Relaxed structures: amorphous Zn62Ga22In16 oxide

A learned potential made each cell by melting and quenching, and DFT then relaxed it at 0 K.

A cell of the glass, with its volume free (Ga10In8O56Zn29), relaxed in r2SCAN+rVV10:
103
Lattice="10.9223 0 0 0 10.9223 0 0 0 10.9223" pbc="T T T"
O 6.649 10.105 0.053
Zn 10.327 5.955 0.194
O 10.378 10.664 0.23
Zn 3.169 1.509 0.267
Zn 9.215 9.037 0.32
Zn 0.784 3.327 0.417
O 0.01 7.824 0.383
In 8.125 3.598 0.565
O 3.026 6.458 0.674
O 2.572 9.191 1.007
Ga 6.515 0.666 1.175
O 4.61 0.935 1.416
O 10.009 2.895 1.381
O 1.739 1.804 1.636
Zn 10.756 1.006 1.718
Zn 5.486 4.339 1.698
Ga 6.383 7.73 1.684
O 1.032 5.026 1.777
O 8.162 8.229 1.779
In 1.491 7.533 1.866
O 9.225 5.564 2.012
Zn 3.94 10.036 2.047
Zn 2.888 5.145 2.126
O 7.094 3.453 2.379
O 5.94 6.152 2.709
O 3.983 3.778 2.788
Ga 9.351 7.245 2.808
O 5.323 8.802 2.795
O 7.075 0.538 2.879
In 10.591 4.15 3.05
In 3.269 1.778 3.187
O 0.044 7.905 3.314
O 9.977 0.965 3.455
O 2.792 6.727 3.514
Zn 8.188 1.917 3.611
In 7.572 5.038 3.726
O 3.973 10.824 3.862
Zn 5.953 10.491 4.054
O 9.05 3.62 4.305
In 4.675 7.371 4.259
O 8.687 6.693 4.469
Zn 4.507 4.212 4.599
O 1.748 1.991 4.696
Ga 0.255 0.843 4.822
O 0.469 5.008 4.809
O 1.147 10.175 4.788
Ga 1.89 6.113 5.062
Zn 0.113 8.646 5.142
O 4.366 2.361 5.214
O 6.295 4.494 5.279
Zn 2.939 10.076 5.347
O 6.855 9.827 5.611
O 7.548 1.822 5.668
O 6.121 7.25 5.734
Zn 7.952 8.021 5.699
O 3.449 5.349 5.785
O 3.705 8.429 5.949
Zn 10.076 5.768 6.013
Zn 9.235 2.902 6.12
Ga 2.857 1.925 6.192
O 1.074 7.265 6.234
O 10.243 1.269 6.35
Zn 6.025 2.698 6.277
O 9.495 9.25 6.259
In 8.428 0.116 6.442
Zn 5.462 8.883 6.71
Zn 6.134 5.635 6.821
O 3.201 0.286 6.976
O 9.116 6.942 7.218
O 9.342 4.358 7.304
O 2.307 3.174 7.435
Ga 3.52 4.579 7.496
Zn 2.22 8.138 7.54
O 5.237 3.818 7.715
Ga 9.784 8.477 8.009
O 0.551 8.946 8.441
O 5.657 9.692 8.422
O 8.226 0.431 8.486
Zn 8.332 5.765 8.524
O 6.55 6.499 8.465
Ga 3.861 10.657 8.653
O 3.602 5.9 8.761
Zn 10.326 3.942 8.857
Zn 1.74 2.155 8.98
O 3.131 8.912 9.096
O 5.063 1.142 9.213
Ga 6.657 0.2 9.392
Zn 6.725 8.322 9.457
O 8.638 8.537 9.458
O 10.859 2.258 9.635
Zn 4.969 3.016 9.571
O 2.393 0.45 9.729
Zn 5.357 5.79 9.799
Zn 9.43 0.99 9.898
O 0.643 4.896 9.989
O 8.905 4.928 10.128
O 3.054 3.248 10.238
Zn 2.477 5.218 10.184
In 1.182 9.661 10.274
Zn 3.782 8.015 10.67
O 7.576 1.655 10.846
O 5.926 4.227 10.77
O 5.655 7.474 10.918

A cell of the glass, with its volume free (Ga11In7O56Zn29), relaxed in r2SCAN+rVV10:
103
Lattice="10.8306 0 0 0 10.8306 0 0 0 10.8306" pbc="T T T"
O 1.216 0.218 0.065
Zn 0.984 3.556 0.258
O 3.332 6.578 0.561
O 9.163 10.412 0.677
Zn 2.932 0.441 0.752
O 2.887 3.805 0.769
O 6.548 9.478 0.772
O 0.493 5.505 0.995
Ga 10.7 0.517 1.214
O 3.609 9.402 1.306
O 10.737 2.348 1.551
Zn 6.671 3.128 1.727
Ga 7.082 6.304 1.721
O 8.644 7.422 1.803
Ga 7.719 10.558 1.83
O 3.775 1.601 1.971
O 6.725 1.201 2.063
Zn 5.271 8.644 2.112
O 7.862 4.682 2.205
In 2.069 6.422 2.241
Zn 9.924 5.993 2.296
Ga 3.434 3.421 2.54
O 0.512 10.245 2.581
O 5.737 6.923 2.742
Zn 2.279 9.461 2.739
O 5.286 3.452 3.129
In 5.082 0.827 3.319
Ga 0.269 2.937 3.251
O 0.255 7.262 3.304
Zn 9.988 8.889 3.292
O 3.152 5.122 3.385
O 8.379 9.963 3.488
O 10.21 4.502 3.658
O 2.809 7.876 3.684
O 2.039 2.861 3.761
Ga 8.429 4.226 3.947
O 5.603 9.658 3.942
Zn 4.638 6.093 4.121
Zn 1.055 0.305 4.272
O 3.01 10.724 4.265
O 7.718 2.585 4.414
O 10.521 1.666 4.509
Ga 5.975 3.392 4.913
Ga 7.242 9.46 4.894
Zn 4.008 8.893 4.978
O 0.188 9.545 5.108
O 5.218 1.654 5.226
O 7.307 4.948 5.223
Zn 2.657 4.124 5.269
In 1.117 7.567 5.276
Zn 8.71 1.323 5.431
Zn 3.3 1.204 5.671
O 4.602 4.4 5.743
O 5.002 7.233 5.654
O 7.988 8.12 5.856
O 1.996 5.75 6.064
Zn 6.791 6.657 6.084
O 7.349 0.016 6.223
Zn 0.277 2.591 6.176
O 2.147 2.468 6.533
O 2.733 8.523 6.468
O 10.103 4.064 6.89
Zn 3.494 6.748 6.904
O 10.659 7.28 6.934
Ga 5.931 1.078 7.004
In 0.015 10.231 6.986
O 9.819 1.256 7.11
Zn 8.178 4.202 7.075
O 4.198 0.475 7.303
O 6.574 2.852 7.264
Zn 0.519 5.506 7.386
Zn 8.994 7.738 7.708
In 5.196 4.428 7.777
O 7.016 5.653 7.867
Zn 3.343 9.641 7.896
Zn 7.978 10.254 8.129
O 1.654 10.635 8.174
In 2.59 1.747 8.569
Zn 10.133 2.752 8.571
O 4.308 6.197 8.564
O 9.74 9.564 8.615
O 7.343 8.472 8.774
O 6.658 0.616 8.85
O 3.778 3.496 8.935
O 1.319 5.416 9.144
Zn 5.788 7.319 9.117
O 8.575 3.604 9.212
Zn 7.105 2.399 9.422
O 4.34 8.876 9.422
O 0.897 2.56 9.471
Zn 7.998 5.353 9.697
O 9.464 6.811 9.715
Zn 0.549 9.795 9.671
Zn 3.119 5.182 9.929
O 3.995 0.928 10.054
Zn 5.46 10.44 10.09
Ga 0.391 6.535 10.212
O 1.287 8.173 10.41
Zn 4.381 2.742 10.735
O 6.165 3.391 10.738
O 6.83 6.534 10.723
Ga 3.145 8.241 10.694
In 8.281 8.336 10.698

A cell of the glass, with its volume free (Ga10In8O56Zn29), relaxed in r2SCAN+rVV10:
103
Lattice="10.7275 0 0 0 10.7275 0 0 0 10.7275" pbc="T T T"
O 7.18 1.132 0.209
O 7.764 4.047 0.224
Zn 1.462 4.57 0.242
O 5.317 8.053 0.158
Ga 2.607 1.799 0.314
O 10.055 2.093 0.394
O 10.268 4.951 0.369
Zn 3.996 6.461 0.645
O 8.272 6.969 0.832
In 3.911 9.456 0.912
Zn 0.97 9.876 0.883
In 5.763 3.93 1.185
Ga 6.767 8.048 1.29
Zn 8.771 0.772 1.367
O 2.597 0.371 1.511
O 1.949 3.161 1.455
Ga 8.736 5.17 1.478
O 0.67 7.885 1.753
O 7.666 9.576 1.815
Zn 6.257 0.89 1.907
In 9.442 8.507 1.969
O 4.261 5.166 2.1
O 3.342 7.766 2.119
O 10.309 10.502 2.077
Zn 0.103 2.781 2.21
O 4.899 2.379 2.351
O 5.035 10.235 2.54
O 7.195 4.947 2.703
Zn 3.323 3.653 2.827
O 7.824 1.684 2.933
O 9.75 4.263 2.94
O 6.151 7.498 2.957
Zn 3.706 0.899 3.068
Ga 1.874 7.77 3.266
Zn 4.438 6.464 3.533
O 9.064 7.357 3.741
O 0.744 1.835 3.823
O 1.469 6.071 3.895
Zn 0.169 10.668 3.865
In 8.01 3.471 4.082
Ga 7.297 6.426 4.088
Zn 10.266 5.802 4.214
In 5.519 9.066 4.287
O 1.144 9.032 4.51
Zn 7.775 0.692 4.578
O 3.572 3.939 4.72
O 3.764 7.994 4.743
O 3.517 0.727 4.942
O 5.661 5.872 5.048
O 9.327 10.413 4.99
O 8.391 5.249 5.207
Zn 2.153 5.165 5.427
Zn 8.784 8.597 5.35
O 6.303 10.562 5.406
Ga 0.167 2.307 5.505
O 7.03 7.884 5.509
O 6.52 2.695 5.584
Zn 2.909 2.414 5.655
O 9.099 2.42 5.652
Zn 5.273 4.137 5.74
Zn 2.21 10.289 5.703
Zn 5.274 1.211 6.18
O 1.333 3.504 6.32
O 0.127 6.136 6.34
Zn 0.64 8.048 6.389
O 0.852 0.883 6.605
Zn 3.496 7.661 6.606
Ga 6.307 6.668 6.763
Zn 9.797 0.037 6.905
Zn 9.105 5.492 6.977
O 9.748 8.829 7.072
Zn 7.852 2.575 7.196
O 2.887 5.826 7.164
O 2.205 9.025 7.184
O 3.696 1.873 7.434
O 5.801 4.901 7.539
O 4.993 7.504 7.829
Zn 1.666 2.216 8.014
O 7.85 6.653 8.035
O 6.374 1.489 8.155
In 1.1 5.48 8.174
O 8.757 3.986 8.345
O 9.082 1.065 8.404
Zn 4.208 5.613 8.646
Zn 2.506 9.953 8.834
Ga 4.7 1.498 8.969
In 9.113 8.21 8.989
Zn 5.556 8.859 9.041
O 7.378 9.39 9.045
O 0.81 3.644 9.145
O 0.034 6.953 9.124
In 7.1 5.082 9.236
Ga 7.511 0.466 9.279
O 4.393 10.425 9.473
O 1.683 0.97 9.576
Zn 10.448 0.648 9.783
Ga 9.709 3.548 9.965
O 2.526 5.91 10.09
O 4.138 2.547 10.347
O 5.316 5.282 10.278
O 10.062 9.557 10.323
O 2.257 8.945 10.44
Zn 1.148 7.347 10.627

A cell of the glass, with its volume free (Ga11In7O56Zn29), relaxed in r2SCAN+rVV10:
103
Lattice="10.8202 0 0 0 10.8202 0 0 0 10.8202" pbc="T T T"
O 2.534 2.3 0.058
Zn 6.082 5.739 0.068
O 6.678 10.324 0.278
O 0.975 5.198 0.435
O 7.747 7.332 0.532
Zn 4.347 3.096 0.598
In 9.629 1.152 0.711
Zn 0.504 9.392 0.778
Zn 2.833 5.361 1.13
Ga 6.749 8.74 1.233
O 5.068 7.951 1.299
O 0.137 2.623 1.423
O 9.055 4.78 1.368
O 2.22 8.873 1.534
Zn 6.191 0.964 1.661
Ga 1.896 2.201 1.823
Zn 7.282 3.623 1.809
Ga 10.771 4.421 1.843
Zn 3.465 10.333 1.806
O 8.008 1.741 1.925
O 6.373 5.432 1.98
O 10.292 10.48 2.051
O 5.378 2.735 2.218
Zn 8.171 6.355 2.167
O 2.663 3.754 2.36
O 2.208 0.715 2.821
O 2.824 6.379 2.814
In 4.937 6.547 2.906
O 10.815 7.625 2.853
O 7.556 8.9 2.924
O 4.987 10.752 2.878
Ga 1.801 7.927 3.049
Zn 9.478 9.107 3.169
O 0.218 4.755 3.62
Zn 0.52 0.381 3.909
Zn 8.33 1.715 3.892
Ga 5.428 3.228 3.993
Zn 2.529 4.762 4.014
O 7.277 3.395 4.104
O 8.445 6.239 4.055
Zn 6.227 9.839 4.158
O 10.214 1.924 4.313
O 4.583 4.872 4.342
Zn 3.614 0.559 4.422
Zn 10.369 6.485 4.36
O 5.397 7.815 4.439
O 2.351 8.467 4.757
O 10.339 9.736 4.862
O 7.377 0.465 5.038
Ga 0.144 3.422 4.979
Zn 7.322 7.405 5.018
Zn 8.144 4.64 5.226
O 4.731 2.1 5.323
O 2.016 1.129 5.483
O 1.769 4.017 5.612
Ga 4.015 8.436 5.595
O 4.64 10.164 5.677
Zn 0.74 8.587 6.027
Zn 8.788 10.231 5.989
Zn 5.031 5.466 6.112
O 10.725 6.882 6.149
O 7.361 8.851 6.219
O 9.724 3.963 6.322
Zn 5.934 0.751 6.365
O 6.974 5.761 6.378
In 3.072 2.716 6.571
Zn 1.02 0.461 6.946
O 4.402 7.212 6.958
O 9.827 0.498 7.289
Zn 10.549 5.508 7.413
O 4.207 4.271 7.451
O 1.171 9.509 7.656
In 9.278 2.374 7.813
O 7.341 3.287 7.852
In 6.37 8.147 7.866
Ga 7.303 5.135 8.108
O 1.941 1.927 8.215
O 6.243 0.701 8.291
O 1.382 5.393 8.562
O 8.961 5.781 8.746
In 3.818 5.878 8.685
O 8.488 8.948 8.727
Zn 10.425 9.627 8.739
O 6.068 6.27 8.959
O 5.144 9.036 9.192
O 10.249 3.352 9.339
Zn 7.803 10.552 9.341
Ga 6.761 2.419 9.447
In 1.424 3.524 9.595
Zn 2.043 0.623 9.764
O 8.41 1.481 9.775
Ga 5.187 10.802 9.779
Zn 8.89 7.428 9.852
Ga 1.076 6.626 9.974
O 2.821 7.123 9.992
O 0.225 0.049 10.233
O 10.74 7.984 10.233
Zn 9.009 4.447 10.287
O 5.397 1.744 10.493
O 7.096 3.999 10.455
O 3.511 10.505 10.611
O 4.176 4.882 10.656
Zn 3.843 8.518 10.685

A cell of the glass, with its volume free (Ga9In7O52Zn28), relaxed in r2SCAN+rVV10:
96
Lattice="10.7026 0 0 0 10.7026 0 0 0 10.7026" pbc="T T T"
O 3.835 2.901 0.32
Zn 5.351 9.067 0.449
Ga 2.443 4.085 0.513
O 0.359 6.085 0.476
O 3.902 10.433 0.539
In 10.659 1.751 0.81
O 7.884 6.428 1.01
O 1.918 8.572 1.051
O 9.432 9.197 1.086
O 6.772 2.282 1.318
Zn 9.517 5.55 1.436
Zn 5.129 3.163 1.675
Zn 0.448 9.602 1.8
O 9.813 3.681 1.931
O 1.499 0.69 2.004
In 1.416 6.779 2.08
O 5.645 8.014 2.087
Zn 8.126 10.142 2.085
Ga 3.312 0.44 2.198
Ga 6.525 6.415 2.208
O 2.14 4.637 2.285
O 5.297 5.018 2.275
O 9.429 0.974 2.411
Zn 8.303 2.604 2.452
O 4.307 1.843 3.006
Zn 0.512 3.919 3.289
Zn 3.668 5.474 3.345
O 10.304 6.351 3.331
O 6.766 10.285 3.432
Ga 5.407 9.021 3.608
O 3.812 9.955 3.551
O 2.647 7.018 3.704
Zn 0.189 0.702 3.798
O 7.353 5.943 3.842
O 0.585 9.424 3.809
Zn 5.974 1.218 4.051
O 1.305 2.357 4.131
O 7.21 2.761 4.085
Zn 6.196 4.381 4.125
Zn 2.401 8.835 4.269
Zn 10.315 7.931 4.497
Zn 9.09 5.387 4.601
O 4.384 4.262 4.713
In 3.272 2.431 4.816
O 5.479 7.834 5.007
O 10.082 3.859 5.095
Zn 8.604 2.534 5.399
Zn 7.254 7.373 5.365
O 9.909 1.105 5.498
O 8.852 8.418 5.737
O 5.001 1.485 5.824
Ga 0.664 2.597 5.977
O 2.039 4.008 6.247
O 2.844 9.086 6.162
O 0.626 7.369 6.253
O 2.168 1.314 6.365
O 8.143 5.875 6.405
Zn 9.32 10.204 6.402
Zn 3.914 4.655 6.527
Zn 1.579 5.769 6.708
Zn 4.448 7.91 6.659
In 3.794 0.11 6.93
O 7.734 2.831 7.12
Ga 1.468 8.7 7.3
Zn 5.867 2.283 7.405
O 3.584 6.373 7.389
In 9.533 7.052 7.415
O 5.263 9.464 7.45
Zn 7.203 4.642 7.571
O 0.116 9.858 7.666
O 0.018 2.439 7.799
O 5.212 4.093 7.763
O 8.309 10.611 8.071
Zn 8.904 1.802 8.234
Zn 1.085 0.847 8.274
O 0.297 5.722 8.29
Zn 6.538 10.042 8.64
O 2.897 0.302 8.863
Zn 0.366 3.972 8.912
O 2.077 8.309 8.995
O 5.859 1.342 9.126
O 8.716 7.896 9.096
In 4.76 5.768 9.169
O 6.903 5.375 9.279
Zn 1.431 6.674 9.733
In 9.4 9.819 9.777
O 5.658 7.625 9.895
Zn 4.063 1.377 9.962
Ga 7.412 6.969 10.013
O 0.599 0.056 10.191
O 8.926 1.559 10.178
O 3.002 5.541 10.218
Ga 2.256 9.706 10.267
O 1.067 3.134 10.431
Ga 7.108 1.318 10.543
O 7.021 10.138 10.698

A cell of the glass, with its volume free (Ga10In8O56Zn29), relaxed in r2SCAN+rVV10:
103
Lattice="10.7194 0 0 0 10.7194 0 0 0 10.7194" pbc="T T T"
Zn 2.614 2.695 0.024
O 9.771 0.705 0.439
Ga 0.719 4.824 0.399
O 5.765 7.908 0.534
O 8.773 8.231 0.536
In 6.709 3.871 0.705
Zn 5.421 0.775 0.91
O 0.553 3.008 0.858
O 2.519 5.008 0.96
Ga 7.164 8.989 1.014
Zn 9.459 2.499 1.291
O 3.113 2.148 1.814
O 5.209 5.099 1.762
Zn 9.621 7.1 1.801
Zn 4.386 8.308 1.787
Zn 1.337 9.071 1.816
O 5.894 2.331 1.927
O 8.312 3.901 2.047
O 0.057 5.606 2.069
Zn 9.222 10.394 2.057
Zn 1.254 2.079 2.442
O 2.655 7.773 2.419
O 4.838 10.208 2.357
Zn 1.89 5.956 2.575
O 10.26 8.849 2.8
O 7.487 9.454 2.795
O 1.482 0.069 2.946
O 9.084 1.389 2.924
In 4.189 3.579 2.981
Zn 3.411 0.529 3.144
O 8.318 6.543 3.235
In 6.349 6.021 3.38
In 7.314 2.503 3.54
Zn 9.519 4.916 3.594
O 5.229 7.755 3.6
Ga 5.877 9.782 3.925
O 2.948 5.14 4.072
O 0.946 2.838 4.224
O 5.944 4.112 4.204
Zn 8.417 8.247 4.206
Zn 3.428 7.207 4.286
O 3.753 2.059 4.43
In 0.351 9.74 4.513
Zn 9.981 1.93 4.567
O 6.529 0.894 4.692
O 8.778 3.459 4.833
O 0.203 5.596 4.848
O 4.23 10.136 5.079
O 1.786 8.241 5.155
Ga 1.597 4.426 5.28
Zn 2.135 1.699 5.413
O 6.949 9.103 5.405
O 9.563 0.231 5.472
Zn 4.926 1.212 5.74
O 9.689 8.023 5.703
O 6.86 6.388 5.819
Ga 0.566 7.062 5.997
O 1.502 0.018 6.07
Zn 7.697 0.092 6.132
Zn 6.064 4.574 6.086
O 4.082 7.608 6.194
Ga 2.969 9.358 6.188
Ga 5.955 7.907 6.415
O 1.906 3.131 6.698
Zn 8.617 6.643 6.704
Zn 8.954 3.301 6.753
O 1.828 5.761 6.777
O 4.496 4.817 7.13
Zn 10.557 0.151 7.183
O 7.127 3.648 7.362
Ga 3.515 6.291 7.39
O 9.65 5.022 7.481
O 4.387 1.622 7.552
O 7.067 0.589 7.906
O 9.826 1.924 7.864
Zn 3.458 3.421 7.913
O 0.582 7.51 7.979
O 2.952 9.577 8.018
O 5.824 8.408 8.155
Zn 0.767 2.693 8.318
Ga 0.488 5.603 8.384
Zn 6.108 2.394 8.46
O 8.183 6.966 8.591
Ga 3.382 0.512 8.717
Zn 7.889 4.892 8.737
O 9.897 10.044 8.762
Zn 5.964 10.064 9.041
O 1.421 4.229 9.25
O 3.392 6.742 9.171
Zn 2.184 8.238 9.229
In 8.528 0.901 9.441
O 1.839 1.321 9.381
Zn 6.46 7.226 9.524
In 9.805 8.037 9.457
O 4.201 3.349 9.763
O 7.588 2.776 9.879
O 6.316 5.323 9.923
O 4.504 0.14 10.073
O 10.483 6.056 10.105
Zn 0.566 0.046 10.151
In 4.204 5.35 10.511
O 1.087 8.962 10.625
O 7.057 10.534 10.711
